Relaxed structures from a DFT study of P at the coincidence interface of Mo(110) with O-terminated α-quartz SiO2(0001)

They can include metastable forms and reference structures, such as a clean host or a free molecule. Learned potentials proposed many of the starting structures, and made any amorphous part.

A periodic cell (Mo101O72PSi30), relaxed in r2SCAN with the first 35 atoms held:
204
Lattice="-5.4572 7.7176 0 -11.8239 -5.1451 0 0.0711 -0.8247 23.7967" pbc="T T T"
Mo -11.497 -1.322 0.016
Mo -6.066 6.372 0.036
Mo -10.755 -3.882 0.142
Mo -14.227 -1.244 0.085
Mo -3.311 -1.147 0.101
Mo -9.755 1.146 0.109
Mo -10.728 4.047 0.104
Mo -8.928 -1.288 0.152
Mo -15.163 1.236 0.177
Mo -4.249 1.394 0.173
Mo -5.194 3.97 0.153
Si -12.531 -2.792 21.05
Si -7.523 -2.19 21.165
Si -2.848 -1.933 21.163
Si -14.877 1.474 21.179
Si -10.098 1.715 21.177
Si -5.642 1.717 21.191
O -11.284 -2.181 21.86
O -13.486 1.748 22.001
O -7.02 1.66 22.048
O -8.462 -3.113 22.134
O -4.182 -2.129 22.053
O -1.855 1.932 22.136
O -6.837 -1.115 22.19
O -10.925 0.724 22.181
O -9.459 2.805 22.216
O -1.784 -1.354 22.317
O -4.506 1.902 22.337
O -16.039 1.476 22.351
Mo -13.236 3.101 23.634
Mo -7.103 0.399 23.694
Mo -1.542 0.508 23.728
Mo -12.432 0.595 23.664
Mo -7.851 2.904 23.659
Mo -5.852 -2.061 23.792
Mo -11.583 2.622 2.144
Mo -11.58 -5.106 2.207
Mo -9.72 -2.567 2.224
Mo -13.32 0.017 2.228
Mo -10.664 0.045 2.244
Mo -7.887 -0.004 2.247
Mo -5.203 0.038 2.208
Mo -14.245 2.588 2.199
Mo -8.793 2.592 2.157
Mo -6.12 2.617 2.204
Mo -3.339 2.596 2.225
Mo -9.714 5.157 2.216
Mo -7.019 5.181 2.212
Mo -12.468 -2.542 2.253
Mo -7.016 -2.51 2.251
Mo -2.427 0.029 2.283
Mo -4.252 5.175 2.263
Mo -9.737 1.324 4.443
Mo -10.621 3.878 4.439
Mo -7.911 3.883 4.45
Mo -10.623 -3.838 4.467
Mo -14.27 -1.251 4.476
Mo -11.536 -1.274 4.471
Mo -6.079 -1.274 4.453
Mo -3.367 -1.257 4.468
Mo -8.823 -1.244 4.464
Mo -15.18 1.319 4.456
Mo -12.447 1.318 4.458
Mo -7.003 1.314 4.453
Mo -4.277 1.314 4.471
Mo -1.545 1.313 4.456
Mo -13.35 3.881 4.455
Mo -5.184 3.879 4.467
Mo -6.082 6.446 4.474
Mo -11.539 -5.11 6.675
Mo -12.449 -2.541 6.66
Mo -9.712 -2.549 6.686
Mo -6.993 -2.548 6.684
Mo -13.362 0.022 6.674
Mo -10.629 0.04 6.673
Mo -7.902 0.019 6.676
Mo -5.179 0.035 6.686
Mo -2.443 0.017 6.675
Mo -14.271 2.596 6.689
Mo -11.548 2.604 6.698
Mo -8.816 2.609 6.688
Mo -6.094 2.605 6.693
Mo -3.363 2.599 6.686
Mo -9.723 5.162 6.693
Mo -6.995 5.171 6.695
Mo -4.263 5.169 6.7
Mo -10.599 -3.814 8.876
Mo -14.297 -1.271 8.902
Mo -6.07 -1.295 8.922
Mo -3.365 -1.26 8.918
Mo -11.534 -1.243 8.933
Mo -8.848 -1.225 8.921
Mo -15.178 1.313 8.939
Mo -12.446 1.309 8.887
Mo -9.714 1.313 8.922
Mo -7.018 1.343 8.914
Mo -4.228 1.273 8.902
Mo -1.54 1.311 8.926
Mo -6.086 6.467 8.887
Mo -13.376 3.886 8.979
Mo -10.625 3.872 8.957
Mo -7.922 3.902 8.965
Mo -5.165 3.893 8.964
P -12.46 -2.51 10.846
Mo -11.538 2.464 10.947
Mo -6.999 5.337 10.945
Mo -11.519 -4.994 11.014
Mo -13.368 -0.03 11.048
Mo -7.872 -0.038 10.987
Mo -5.209 0.066 10.968
Mo -7.095 -2.385 11.132
Mo -5.988 2.422 11.067
Mo -14.249 2.603 11.143
Mo -4.291 5.176 11.136
Mo -9.714 -2.507 11.199
Mo -2.259 0.117 11.227
Mo -3.41 2.584 11.187
Mo -10.817 -0.042 11.28
Mo -8.808 2.744 11.251
Mo -9.78 4.993 11.263
O -4.055 -0.809 12.483
O -10.145 -4.174 12.563
O -14.755 -0.887 12.566
O -8.974 0.788 12.564
O -12.724 2.829 12.649
O -7.215 2.848 12.727
O -5.805 5.044 12.656
O -5.847 -2.753 12.837
O -10.206 -1.371 12.916
O -0.623 0.031 12.882
O -12.485 0.143 12.95
O -2.951 1.392 12.868
Si -3.684 0.219 13.715
Si -11.914 3.74 13.729
Si -6.477 3.967 13.659
Si -11.156 -4.759 13.779
Si -13.592 -0.709 13.763
Si -9.314 -0.296 13.758
O -13.001 -2.11 14.264
O -15.747 1.727 14.34
O -8.002 -0.928 14.461
O -10.742 2.923 14.497
O -5.309 3.251 14.508
O -4.961 0.674 14.586
O -2.664 -0.509 14.718
O -7.519 4.644 14.676
O -7.512 -3.464 14.843
O -10.176 0.396 14.924
O -11.5 -3.928 15.122
O -14.207 -0.105 15.126
Si -5.409 1.955 15.463
Si -12.499 -2.763 15.643
Si -7.793 -2.067 15.601
Si -10.53 1.793 15.641
Si -8.078 5.848 15.576
Si -15.232 1.005 15.68
O -4.095 -2.307 16.04
O -6.911 1.725 15.979
O -4.682 5.51 16.436
O -9.115 -2.2 16.487
O -11.876 1.589 16.477
O -1.912 1.854 16.543
O -11.676 -1.757 16.606
O -6.567 -1.72 16.574
O -14.441 1.948 16.733
O -9.353 2.2 16.667
O -4.486 2.234 16.736
O -7.177 6.153 16.871
Si -5.126 -1.975 17.229
Si -7.881 1.913 17.253
Si -10.336 -1.913 17.492
Si -13.047 1.824 17.548
Si -3.101 2.335 17.533
Si -5.719 6.067 17.542
O -4.693 -0.61 17.961
O -11.585 -5.366 18.051
O -14.74 -1.306 18.08
O -7.795 0.568 18.151
O -7.451 3.171 18.17
O -10.555 4.517 18.281
O -10.104 -0.561 18.352
O -12.789 3.198 18.365
O -10.424 -3.124 18.537
O -13.07 0.601 18.599
O -3.218 1.376 18.822
O -5.804 5.107 18.824
Si -10.959 -4.462 19.223
Si -8.781 -0.168 19.205
Si -13.912 -0.594 19.275
Si -4.068 0.085 19.267
Si -11.526 3.672 19.261
Si -6.695 3.901 19.393
O -12.974 -1.701 19.949
O -8.192 -1.513 19.861
O -10.85 2.366 19.909
O -2.998 -0.872 19.981
O -15.195 2.565 20.032
O -5.66 2.942 20.154
O -12.136 -4.154 20.276
O -5.275 0.419 20.295
O -14.857 0.031 20.435
O -8.99 0.816 20.445
O -6.404 -3.138 20.529
O -7.766 4.424 20.485

A periodic cell (Mo100O72PSi30), relaxed in r2SCAN with the first 35 atoms held:
203
Lattice="-5.4572 7.7176 0 -11.8239 -5.1451 0 0.0711 -0.8247 23.7967" pbc="T T T"
Mo -11.497 -1.322 0.016
Mo -6.066 6.372 0.036
Mo -10.755 -3.882 0.142
Mo -14.227 -1.244 0.085
Mo -3.311 -1.147 0.101
Mo -9.755 1.146 0.109
Mo -10.728 4.047 0.104
Mo -8.928 -1.288 0.152
Mo -15.163 1.236 0.177
Mo -4.249 1.394 0.173
Mo -5.194 3.97 0.153
Si -12.531 -2.792 21.05
Si -7.523 -2.19 21.165
Si -2.848 -1.933 21.163
Si -14.877 1.474 21.179
Si -10.098 1.715 21.177
Si -5.642 1.717 21.191
O -11.284 -2.181 21.86
O -13.486 1.748 22.001
O -7.02 1.66 22.048
O -8.462 -3.113 22.134
O -4.182 -2.129 22.053
O -1.855 1.932 22.136
O -6.837 -1.115 22.19
O -10.925 0.724 22.181
O -9.459 2.805 22.216
O -1.784 -1.354 22.317
O -4.506 1.902 22.337
O -16.039 1.476 22.351
Mo -13.236 3.101 23.634
Mo -7.103 0.399 23.694
Mo -1.542 0.508 23.728
Mo -12.432 0.595 23.664
Mo -7.851 2.904 23.659
Mo -5.852 -2.061 23.792
Mo -11.592 2.617 2.147
Mo -11.585 -5.108 2.21
Mo -9.73 -2.568 2.229
Mo -13.327 0.013 2.233
Mo -10.673 0.043 2.248
Mo -5.213 0.033 2.204
Mo -14.254 2.585 2.202
Mo -8.803 2.588 2.155
Mo -6.129 2.614 2.203
Mo -3.344 2.593 2.224
Mo -9.721 5.155 2.217
Mo -7.025 5.178 2.207
Mo -12.472 -2.543 2.256
Mo -7.029 -2.515 2.253
Mo -7.9 -0.008 2.252
Mo -2.432 0.027 2.28
Mo -4.257 5.174 2.264
Mo -6.099 -1.281 4.449
Mo -7.022 1.308 4.449
Mo -10.639 3.868 4.437
Mo -7.928 3.875 4.447
Mo -10.639 -3.84 4.479
Mo -14.277 -1.254 4.484
Mo -11.551 -1.277 4.485
Mo -3.383 -1.266 4.451
Mo -8.847 -1.249 4.476
Mo -15.193 1.312 4.468
Mo -12.464 1.316 4.471
Mo -9.755 1.316 4.45
Mo -4.289 1.31 4.463
Mo -1.551 1.311 4.457
Mo -13.37 3.877 4.466
Mo -5.197 3.869 4.459
Mo -6.094 6.436 4.47
Mo -11.557 -5.109 6.674
Mo -9.745 -2.562 6.722
Mo -7.025 -2.567 6.683
Mo -12.452 -2.54 6.697
Mo -13.381 0.01 6.698
Mo -10.668 0.026 6.716
Mo -7.933 0.006 6.683
Mo -5.205 0.018 6.659
Mo -2.453 0.022 6.65
Mo -14.309 2.597 6.712
Mo -11.577 2.587 6.706
Mo -8.838 2.587 6.691
Mo -6.113 2.595 6.682
Mo -3.378 2.603 6.673
Mo -9.759 5.136 6.664
Mo -7.013 5.152 6.673
Mo -4.286 5.163 6.706
Mo -3.427 -1.311 8.846
Mo -4.269 1.301 8.82
Mo -6.117 6.429 8.84
Mo -14.301 -1.278 8.937
Mo -6.101 -1.31 8.896
Mo -8.886 -1.241 8.927
Mo -15.216 1.312 8.926
Mo -12.502 1.311 8.91
Mo -9.733 1.295 8.942
Mo -7.022 1.315 8.918
Mo -1.545 1.336 8.864
Mo -10.655 -3.828 9.013
Mo -10.651 3.845 8.95
Mo -13.414 3.865 8.987
Mo -7.953 3.885 8.972
Mo -5.176 3.867 8.966
Mo -11.582 -1.265 9.051
P -2.471 0.02 10.63
Mo -5.139 -0.02 10.939
Mo -7.078 5.367 10.934
Mo -11.716 -5.21 11.005
Mo -7.877 -0.004 10.967
Mo -5.964 2.415 11.037
Mo -11.549 2.452 10.968
Mo -7.123 -2.405 11.097
Mo -13.492 0.045 11.052
Mo -4.335 5.197 11.127
Mo -10.853 -0.026 11.223
Mo -9.575 -2.529 11.302
Mo -3.45 2.306 11.266
Mo -14.302 2.607 11.263
Mo -8.806 2.761 11.268
Mo -9.821 4.966 11.301
O -14.711 -1.021 12.472
O -4.273 -0.887 12.588
O -8.889 0.821 12.578
O -12.712 2.668 12.716
O -7.202 2.84 12.691
O -5.837 5.049 12.662
O -5.951 -2.846 12.8
O -12.48 -0.032 12.838
O -12.1 -4.774 12.852
O -9.7 -3.892 12.852
O -10.198 -1.305 12.851
O -3.149 1.525 13.063
Si -13.588 -0.842 13.714
Si -9.285 -0.272 13.735
Si -3.7 0.159 13.709
Si -6.457 3.925 13.659
Si -10.848 -4.557 13.83
Si -11.959 3.671 13.758
O -12.936 -2.184 14.276
O -15.613 1.789 14.321
O -8.008 -0.973 14.432
O -5.285 3.15 14.444
O -10.738 2.929 14.526
O -2.567 -0.602 14.578
O -4.906 0.54 14.741
O -7.477 4.553 14.726
O -7.527 -3.504 14.885
O -10.158 0.402 14.899
O -14.216 -0.172 15.038
O -11.321 -3.867 15.225
Si -5.355 1.9 15.469
Si -8.029 5.828 15.538
Si -7.786 -2.08 15.604
Si -15.179 0.978 15.633
Si -10.497 1.786 15.65
Si -12.43 -2.778 15.681
O -4.052 -2.285 16.029
O -6.861 1.708 16.003
O -4.661 5.52 16.369
O -9.095 -2.158 16.515
O -6.539 -1.722 16.545
O -11.824 1.549 16.505
O -11.674 -1.708 16.638
O -1.848 1.825 16.572
O -14.382 1.868 16.725
O -9.31 2.189 16.66
O -4.435 2.286 16.721
O -7.141 6.179 16.836
Si -5.097 -1.96 17.205
Si -7.843 1.904 17.258
Si -10.328 -1.888 17.51
Si -3.057 2.339 17.528
Si -5.682 6.067 17.5
Si -13.002 1.802 17.56
O -11.538 -5.381 18.045
O -4.681 -0.596 17.952
O -14.685 -1.293 18.063
O -7.774 0.564 18.167
O -7.437 3.164 18.179
O -12.765 3.199 18.346
O -10.539 4.535 18.27
O -10.101 -0.54 18.378
O -10.421 -3.114 18.539
O -13.028 0.614 18.65
O -3.213 1.393 18.826
O -5.773 5.093 18.777
Si -10.948 -4.459 19.22
Si -8.77 -0.16 19.216
Si -11.508 3.685 19.248
Si -13.896 -0.585 19.281
Si -4.063 0.097 19.261
Si -6.671 3.91 19.383
O -8.196 -1.513 19.869
O -10.832 2.381 19.906
O -12.972 -1.693 19.966
O -3.003 -0.86 19.992
O -15.187 2.58 20.046
O -5.649 2.957 20.17
O -12.135 -4.149 20.266
O -5.277 0.426 20.287
O -14.862 0.035 20.43
O -6.404 -3.134 20.521
O -8.98 0.819 20.461
O -7.744 4.442 20.473

A periodic cell (Mo100O72PSi30), relaxed in r2SCAN with the first 35 atoms held:
203
Lattice="-5.4572 7.7176 0 -11.8239 -5.1451 0 0.0711 -0.8247 23.7967" pbc="T T T"
Mo -11.497 -1.322 0.016
Mo -6.066 6.372 0.036
Mo -10.755 -3.882 0.142
Mo -14.227 -1.244 0.085
Mo -3.311 -1.147 0.101
Mo -9.755 1.146 0.109
Mo -10.728 4.047 0.104
Mo -8.928 -1.288 0.152
Mo -15.163 1.236 0.177
Mo -4.249 1.394 0.173
Mo -5.194 3.97 0.153
Si -12.531 -2.792 21.05
Si -7.523 -2.19 21.165
Si -2.848 -1.933 21.163
Si -14.877 1.474 21.179
Si -10.098 1.715 21.177
Si -5.642 1.717 21.191
O -11.284 -2.181 21.86
O -13.486 1.748 22.001
O -7.02 1.66 22.048
O -8.462 -3.113 22.134
O -4.182 -2.129 22.053
O -1.855 1.932 22.136
O -6.837 -1.115 22.19
O -10.925 0.724 22.181
O -9.459 2.805 22.216
O -1.784 -1.354 22.317
O -4.506 1.902 22.337
O -16.039 1.476 22.351
Mo -13.236 3.101 23.634
Mo -7.103 0.399 23.694
Mo -1.542 0.508 23.728
Mo -12.432 0.595 23.664
Mo -7.851 2.904 23.659
Mo -5.852 -2.061 23.792
Mo -11.584 2.619 2.142
Mo -11.579 -5.108 2.21
Mo -9.721 -2.569 2.225
Mo -13.32 0.014 2.231
Mo -10.664 0.042 2.243
Mo -7.885 -0.007 2.247
Mo -5.199 0.035 2.211
Mo -14.246 2.584 2.2
Mo -8.793 2.59 2.16
Mo -6.117 2.615 2.206
Mo -3.338 2.593 2.226
Mo -9.712 5.156 2.215
Mo -7.017 5.181 2.214
Mo -12.468 -2.547 2.256
Mo -7.016 -2.514 2.252
Mo -2.425 0.027 2.284
Mo -4.252 5.173 2.265
Mo -9.737 1.319 4.433
Mo -10.62 3.873 4.44
Mo -7.909 3.879 4.449
Mo -10.627 -3.846 4.475
Mo -14.267 -1.26 4.483
Mo -11.539 -1.284 4.473
Mo -8.825 -1.253 4.463
Mo -6.075 -1.28 4.454
Mo -3.365 -1.263 4.471
Mo -15.179 1.314 4.462
Mo -12.446 1.313 4.46
Mo -7.001 1.308 4.453
Mo -4.272 1.305 4.478
Mo -1.544 1.307 4.466
Mo -13.349 3.879 4.454
Mo -5.179 3.87 4.471
Mo -6.081 6.439 4.481
Mo -11.54 -5.113 6.689
Mo -12.455 -2.559 6.687
Mo -9.712 -2.565 6.687
Mo -6.994 -2.558 6.687
Mo -13.361 0.007 6.67
Mo -10.636 0.012 6.667
Mo -7.894 0.016 6.656
Mo -5.172 0.028 6.691
Mo -2.434 0.017 6.704
Mo -14.266 2.584 6.696
Mo -11.548 2.598 6.689
Mo -8.807 2.609 6.669
Mo -6.085 2.604 6.691
Mo -3.353 2.595 6.707
Mo -9.725 5.159 6.698
Mo -6.99 5.168 6.696
Mo -4.252 5.159 6.706
Mo -10.624 -3.823 8.92
Mo -11.563 -1.3 8.89
Mo -8.82 -1.273 8.87
Mo -6.089 -1.302 8.933
Mo -3.376 -1.27 8.933
Mo -15.169 1.292 8.901
Mo -12.45 1.296 8.877
Mo -9.675 1.325 8.861
Mo -7.004 1.337 8.901
Mo -4.223 1.266 8.911
Mo -6.076 6.454 8.888
Mo -14.272 -1.285 8.964
Mo -1.523 1.313 9.011
Mo -13.39 3.883 8.993
Mo -10.622 3.855 8.981
Mo -7.915 3.902 8.958
Mo -5.154 3.896 8.956
P -10.72 0.061 10.689
Mo -11.462 2.426 10.946
Mo -11.465 -5.098 11.02
Mo -7.941 0.015 10.976
Mo -5.223 0.025 10.957
Mo -7 5.32 10.955
Mo -7.125 -2.415 11.149
Mo -5.959 2.447 11.06
Mo -14.245 2.537 11.124
Mo -4.251 5.203 11.147
Mo -2.263 0.073 11.175
Mo -13.316 0.168 11.158
Mo -3.508 2.543 11.212
Mo -9.733 -2.222 11.279
Mo -8.75 2.766 11.295
Mo -9.779 4.962 11.287
O -10.178 -4.105 12.455
O -14.763 -1.017 12.51
O -4.067 -0.807 12.477
O -12.738 3.077 12.516
O -8.771 0.829 12.659
O -7.148 2.897 12.732
O -5.776 5.095 12.678
O -0.602 0.136 12.833
O -2.929 1.383 12.832
O -5.807 -2.656 12.853
O -9.998 -1.551 13.129
O -12.749 0.298 13.084
Si -11.127 -4.667 13.745
Si -3.676 0.226 13.696
Si -11.918 3.842 13.718
Si -6.439 4.013 13.685
Si -13.739 -0.728 13.806
Si -9.255 -0.266 13.773
O -13.006 -2.073 14.27
O -15.688 1.826 14.302
O -10.802 2.941 14.458
O -5.277 3.282 14.526
O -7.944 -0.79 14.603
O -4.941 0.708 14.569
O -2.659 -0.509 14.699
O -7.493 4.665 14.71
O -7.533 -3.382 14.814
O -10.22 0.421 14.87
O -11.501 -3.888 15.109
O -14.459 -0.228 15.156
Si -5.407 1.973 15.462
Si -12.506 -2.734 15.644
Si -7.807 -2.015 15.64
Si -10.564 1.801 15.597
Si -8.112 5.863 15.583
Si -15.318 1.033 15.661
O -4.143 -2.298 16.006
O -6.915 1.758 15.965
O -11.906 1.592 16.447
O -4.833 5.622 16.36
O -9.144 -2.197 16.499
O -1.927 1.866 16.527
O -11.703 -1.743 16.636
O -9.375 2.215 16.616
O -6.6 -1.77 16.668
O -14.472 1.905 16.732
O -4.503 2.228 16.754
O -7.291 6.192 16.93
Si -5.129 -1.997 17.247
Si -7.91 1.922 17.222
Si -10.355 -1.906 17.509
Si -13.064 1.812 17.532
Si -3.109 2.338 17.53
Si -5.807 6.109 17.547
O -4.684 -0.632 17.971
O -11.638 -5.345 18.072
O -14.76 -1.301 18.084
O -7.829 0.571 18.117
O -7.488 3.165 18.168
O -12.793 3.187 18.349
O -10.526 4.485 18.29
O -10.127 -0.56 18.379
O -10.436 -3.123 18.55
O -13.073 0.595 18.592
O -3.211 1.372 18.817
O -5.825 5.097 18.793
Si -10.97 -4.461 19.234
Si -8.788 -0.16 19.201
Si -13.917 -0.597 19.272
Si -4.062 0.083 19.266
Si -11.532 3.658 19.253
Si -6.712 3.893 19.38
O -12.978 -1.711 19.941
O -8.192 -1.498 19.869
O -10.874 2.353 19.919
O -2.989 -0.862 19.991
O -15.199 2.555 20.024
O -5.674 2.939 20.147
O -12.133 -4.163 20.304
O -5.27 0.421 20.295
O -14.85 0.027 20.443
O -8.981 0.835 20.438
O -6.414 -3.139 20.513
O -7.769 4.425 20.483

A periodic cell (Mo100O72PSi30), relaxed in r2SCAN with the first 35 atoms held:
203
Lattice="-5.4572 7.7176 0 -11.8239 -5.1451 0 0.0711 -0.8247 23.7967" pbc="T T T"
Mo -11.497 -1.322 0.016
Mo -6.066 6.372 0.036
Mo -10.755 -3.882 0.142
Mo -14.227 -1.244 0.085
Mo -3.311 -1.147 0.101
Mo -9.755 1.146 0.109
Mo -10.728 4.047 0.104
Mo -8.928 -1.288 0.152
Mo -15.163 1.236 0.177
Mo -4.249 1.394 0.173
Mo -5.194 3.97 0.153
Si -12.531 -2.792 21.05
Si -7.523 -2.19 21.165
Si -2.848 -1.933 21.163
Si -14.877 1.474 21.179
Si -10.098 1.715 21.177
Si -5.642 1.717 21.191
O -11.284 -2.181 21.86
O -13.486 1.748 22.001
O -7.02 1.66 22.048
O -8.462 -3.113 22.134
O -4.182 -2.129 22.053
O -1.855 1.932 22.136
O -6.837 -1.115 22.19
O -10.925 0.724 22.181
O -9.459 2.805 22.216
O -1.784 -1.354 22.317
O -4.506 1.902 22.337
O -16.039 1.476 22.351
Mo -13.236 3.101 23.634
Mo -7.103 0.399 23.694
Mo -1.542 0.508 23.728
Mo -12.432 0.595 23.664
Mo -7.851 2.904 23.659
Mo -5.852 -2.061 23.792
Mo -11.585 2.621 2.141
Mo -11.583 -5.106 2.212
Mo -9.726 -2.567 2.227
Mo -13.323 0.014 2.231
Mo -10.665 0.046 2.245
Mo -7.889 -0.004 2.248
Mo -5.201 0.038 2.211
Mo -14.247 2.588 2.198
Mo -8.792 2.594 2.156
Mo -6.118 2.618 2.208
Mo -3.339 2.594 2.229
Mo -9.712 5.158 2.216
Mo -7.018 5.184 2.214
Mo -12.47 -2.541 2.255
Mo -7.019 -2.509 2.252
Mo -2.427 0.03 2.286
Mo -4.253 5.177 2.264
Mo -6.079 -1.27 4.449
Mo -9.74 1.32 4.434
Mo -13.355 3.886 4.45
Mo -10.618 3.88 4.437
Mo -10.627 -3.833 4.464
Mo -11.543 -1.279 4.48
Mo -3.364 -1.252 4.47
Mo -14.27 -1.247 4.482
Mo -8.83 -1.241 4.463
Mo -15.187 1.322 4.464
Mo -12.446 1.321 4.46
Mo -7.007 1.32 4.454
Mo -4.271 1.314 4.476
Mo -1.54 1.314 4.471
Mo -7.911 3.884 4.453
Mo -5.186 3.88 4.47
Mo -6.082 6.446 4.481
Mo -11.554 -5.108 6.7
Mo -9.728 -2.55 6.693
Mo -12.45 -2.541 6.694
Mo -6.995 -2.546 6.667
Mo -13.356 0.013 6.677
Mo -10.638 0.034 6.697
Mo -7.908 0.023 6.668
Mo -5.176 0.038 6.684
Mo -2.427 0.032 6.696
Mo -14.279 2.6 6.679
Mo -11.55 2.599 6.679
Mo -8.817 2.608 6.685
Mo -6.091 2.609 6.682
Mo -3.356 2.606 6.703
Mo -9.728 5.161 6.681
Mo -6.998 5.182 6.712
Mo -4.268 5.173 6.7
Mo -10.614 -3.802 8.916
Mo -14.27 -1.258 8.936
Mo -6.082 -1.284 8.911
Mo -8.852 -1.235 8.904
Mo -3.402 -1.214 8.905
Mo -15.173 1.326 8.87
Mo -12.454 1.323 8.87
Mo -9.722 1.31 8.915
Mo -7.009 1.343 8.9
Mo -4.22 1.293 8.887
Mo -13.373 3.884 8.935
Mo -10.629 3.884 8.947
Mo -5.139 3.9 8.944
Mo -6.086 6.448 8.941
Mo -11.559 -1.246 9.028
Mo -1.523 1.339 9.025
Mo -7.934 3.876 8.959
P -7.559 5.501 10.737
Mo -11.539 2.484 10.949
Mo -11.428 -5.08 10.988
Mo -7.863 -0.006 10.971
Mo -5.214 0.065 10.965
Mo -5.971 2.456 11.016
Mo -7.118 -2.397 11.094
Mo -13.435 0.109 11.054
Mo -14.219 2.599 11.146
Mo -4.241 5.282 11.098
Mo -9.588 -2.468 11.237
Mo -10.774 -0.008 11.205
Mo -2.239 0.16 11.204
Mo -3.457 2.535 11.183
Mo -8.883 2.627 11.231
Mo -9.846 4.941 11.289
O -10.198 -4.09 12.545
O -14.651 -1 12.477
O -4.158 -0.803 12.528
O -8.803 0.84 12.638
O -7.2 3.041 12.568
O -5.501 5.067 12.621
O -12.734 2.718 12.704
O -5.909 -2.812 12.813
O -12.41 0.001 12.836
O -0.629 0.06 12.79
O -2.946 1.4 12.836
O -10.133 -1.33 12.877
Si -6.408 4.113 13.526
Si -11.183 -4.737 13.747
Si -13.54 -0.774 13.706
Si -3.732 0.256 13.698
Si -11.956 3.695 13.742
Si -9.253 -0.265 13.756
O -12.982 -2.154 14.273
O -15.735 1.764 14.28
O -7.981 -0.932 14.495
O -5.015 0.754 14.527
O -10.762 2.94 14.539
O -5.391 3.311 14.496
O -7.493 4.838 14.468
O -7.568 -3.486 14.83
O -2.717 -0.391 14.759
O -10.169 0.405 14.895
O -14.169 -0.069 15.007
O -11.551 -3.989 15.131
Si -5.457 2.014 15.433
Si -8.049 5.912 15.515
Si -7.783 -2.089 15.611
Si -15.196 1.023 15.602
Si -10.531 1.78 15.648
Si -12.506 -2.795 15.666
O -4.024 -2.326 16.035
O -6.939 1.739 15.979
O -4.621 5.512 16.387
O -9.088 -2.193 16.526
O -6.517 -1.786 16.543
O -11.868 1.53 16.483
O -11.658 -1.784 16.596
O -1.924 1.859 16.569
O -14.41 1.953 16.67
O -9.369 2.183 16.689
O -4.502 2.269 16.693
O -7.109 6.158 16.792
Si -5.078 -2.014 17.211
Si -7.894 1.896 17.263
Si -10.33 -1.919 17.504
Si -13.046 1.815 17.531
Si -3.137 2.343 17.526
Si -5.67 6.05 17.494
O -4.688 -0.642 17.957
O -11.553 -5.393 18.05
O -14.76 -1.304 18.085
O -7.8 0.535 18.137
O -7.467 3.141 18.194
O -12.777 3.195 18.336
O -10.52 4.482 18.27
O -10.124 -0.563 18.365
O -10.427 -3.132 18.541
O -13.104 0.607 18.598
O -3.268 1.38 18.808
O -5.789 5.07 18.759
Si -10.959 -4.472 19.225
Si -8.793 -0.172 19.206
Si -11.521 3.667 19.247
Si -13.928 -0.597 19.278
Si -4.088 0.074 19.263
Si -6.686 3.896 19.382
O -12.983 -1.7 19.95
O -8.22 -1.515 19.877
O -10.874 2.361 19.922
O -3.006 -0.86 19.991
O -15.19 2.569 20.038
O -5.652 2.949 20.16
O -12.142 -4.155 20.269
O -5.295 0.416 20.289
O -14.868 0.028 20.442
O -8.986 0.834 20.431
O -6.405 -3.12 20.498
O -7.747 4.441 20.473
